Relaxed structures from a DFT study of F on O's site next to a vacancy of Ga in Ga2O3 (C2/m); on the Ga site with 4 O at a mean 1.84 Å and the O site with 3 Ga at a mean 1.91 Å

They can include metastable forms, forms that only their symmetry keeps from distorting, and reference structures, such as a clean host or a free molecule. Many lattices were held, and may come from another functional. Learned potentials proposed many of the starting structures, and made any amorphous part.

A supercell with the defect (1 F, 67 Ga and 101 O atoms, net moment 2 μB), relaxed in HSE06:
169
Lattice="-3.3507 -4.5598 -11.2842 -1.3888 -12.1593 5.641 -10.8679 6.0797 -5.6454" pbc="T T T"
Ga -13.538 1.511 -15.25
O -13.057 -4.568 -13.497
O -13.063 -1.52 -13.49
O -13.069 1.516 -13.487
Ga -10.169 -3.019 -12.964
Ga -10.174 0.039 -12.943
O -9.197 -4.546 -12.651
O -9.196 -1.495 -12.665
Ga -13.406 -6.082 -12.361
Ga -13.404 -3.041 -12.344
Ga -13.396 0.002 -12.318
O -11.507 -6.09 -11.657
O -11.514 -3.032 -11.667
O -5.395 -4.562 -11.631
O -11.513 0.009 -11.644
O -13.56 -7.595 -10.907
O -7.444 -6.085 -10.935
O -13.55 -4.573 -10.921
O -7.446 -3.038 -10.923
O -13.567 -1.524 -10.912
Ga -11.66 -7.629 -10.309
Ga -11.66 -4.514 -10.302
Ga -11.682 -10.633 -10.216
Ga -5.558 -6.087 -10.232
Ga -5.56 -3.037 -10.226
Ga -11.687 -1.515 -10.213
Ga -11.669 1.531 -10.242
O -9.796 -7.594 -9.881
O -3.633 -6.095 -9.939
O -9.782 -4.557 -9.918
O -9.773 -1.504 -9.928
O -9.75 1.571 -9.916
Ga -8.783 -9.115 -9.63
Ga -8.792 -6.075 -9.649
Ga -8.792 -3.025 -9.636
Ga -8.795 0.028 -9.63
F -12.011 -6.081 -9.169
O -12.02 -12.152 -9.082
O -11.99 -9.068 -9.071
O -5.862 -7.616 -9.084
O -5.873 -4.564 -9.076
O -11.995 -3.072 -9.078
O -5.879 -1.513 -9.078
O -12.003 0.009 -9.077
O -11.998 3.052 -9.077
O -8.345 -9.103 -7.853
O -8.23 -6.106 -7.929
O -8.294 -3.034 -7.878
O -8.343 -0.013 -7.856
O -8.348 -12.139 -7.846
Ga -5.441 -13.678 -7.295
Ga -5.437 -10.648 -7.309
Ga -11.615 -9.038 -7.281
Ga -5.41 -7.603 -7.307
Ga -5.422 -4.563 -7.3
Ga -11.553 -3.171 -7.29
Ga -5.421 -1.503 -7.3
Ga -11.549 -0.047 -7.302
Ga -11.552 3.022 -7.303
O -10.554 4.561 -7.064
O -4.446 -12.165 -7.006
O -10.605 -10.579 -7.026
O -4.438 -9.133 -7.014
O -4.431 -6.082 -7.021
O -10.503 -4.625 -6.959
O -4.446 -3.036 -7.022
O -10.589 -1.585 -7.032
O -10.577 1.497 -7.013
Ga -8.594 -4.575 -6.766
Ga -8.673 -13.666 -6.691
Ga -8.687 -10.622 -6.68
O -10.579 -7.582 -6.745
Ga -8.568 -7.578 -6.706
Ga -2.553 -3.042 -6.682
Ga -8.685 -1.543 -6.688
Ga -8.664 1.504 -6.716
O -6.782 -13.68 -6.005
O -6.772 -10.65 -6.014
O -12.952 -9.133 -6.01
O -6.737 -7.616 -6.004
O -6.759 -4.55 -6.013
O -6.774 -1.508 -6.016
O -6.779 1.531 -6.026
O -12.874 -6.072 -5.846
Ga -10.865 -5.935 -5.641
O -8.855 -6.076 -5.439
O -8.838 -12.153 -5.282
O -8.783 -9.139 -5.275
O -2.714 -4.569 -5.262
O -8.816 -3.034 -5.275
O -2.741 -1.53 -5.281
O -8.836 -0.006 -5.29
O -8.832 3.039 -5.279
Ga -6.939 -12.156 -4.598
Ga -6.922 -9.13 -4.592
Ga -13.167 -7.579 -4.579
Ga -7.045 -6.076 -4.584
Ga -6.958 -3.038 -4.607
Ga -6.955 -0.002 -4.612
Ga -6.938 3.04 -4.596
O -11.154 -7.584 -4.53
O -5.027 -15.198 -4.274
O -5.018 -12.158 -4.275
O -5.018 -9.127 -4.271
O -5.075 -6.08 -4.274
O -11.226 -4.639 -4.3
O -5.05 -3.042 -4.266
O -11.142 -1.59 -4.258
O -5.051 0.01 -4.27
O -11.144 1.487 -4.27
Ga -4.048 -13.68 -3.962
Ga -4.028 -10.64 -3.978
Ga -10.125 -9.052 -4.008
Ga -4.067 -7.583 -3.987
Ga -4.073 -4.571 -3.985
Ga -10.175 -3.174 -3.999
Ga -4.075 -1.515 -3.985
Ga -10.173 -0.056 -3.99
Ga -10.177 3.017 -3.976
O -7.266 -10.647 -3.429
O -7.289 -7.608 -3.439
O -7.3 -4.555 -3.437
O -7.281 -1.514 -3.44
O -7.287 1.526 -3.449
O -3.559 -13.681 -2.201
O -3.559 -10.636 -2.21
O -9.75 -9.1 -2.222
O -3.592 -7.591 -2.217
O -9.669 -6.083 -2.156
O -3.601 -4.56 -2.209
O -9.738 -3.064 -2.208
O -3.615 -1.52 -2.211
O -3.61 1.532 -2.207
Ga -6.792 -10.653 -1.657
Ga -6.813 -7.606 -1.672
Ga -6.811 -4.562 -1.68
Ga -6.814 -1.513 -1.679
O -5.793 -12.161 -1.372
O -5.826 -9.119 -1.375
O -5.837 -6.081 -1.37
O -11.968 -4.569 -1.374
O -5.848 -3.04 -1.35
Ga -3.824 -12.15 -1.058
Ga -3.907 -9.115 -1.052
Ga -3.922 -3.04 -1.054
Ga -3.927 0.005 -1.054
Ga -10.071 -7.64 -0.996
Ga -3.919 -6.083 -1.049
Ga -10.089 -4.527 -1.009
O -2.047 -9.114 -0.369
O -8.175 -7.578 -0.386
O -2.027 -6.083 -0.365
O -8.171 -4.581 -0.385
O -2.029 -3.041 -0.372
O -4.11 -10.626 0.366
O -4.087 -7.59 0.362
O -10.222 -6.068 0.395
O -4.088 -4.554 0.367
Ga -2.177 -7.624 1.033
Ga -2.188 -4.577 1.042
Ga -2.274 -10.655 1.122
O -6.425 -9.105 1.363
O -6.421 -6.072 1.364
Ga -5.448 -10.634 1.656
Ga -5.423 -7.591 1.657
O -2.58 -9.113 2.229
O -2.527 -6.096 2.199
O -2.646 -12.185 2.283
Ga -2.096 -12.167 4.007
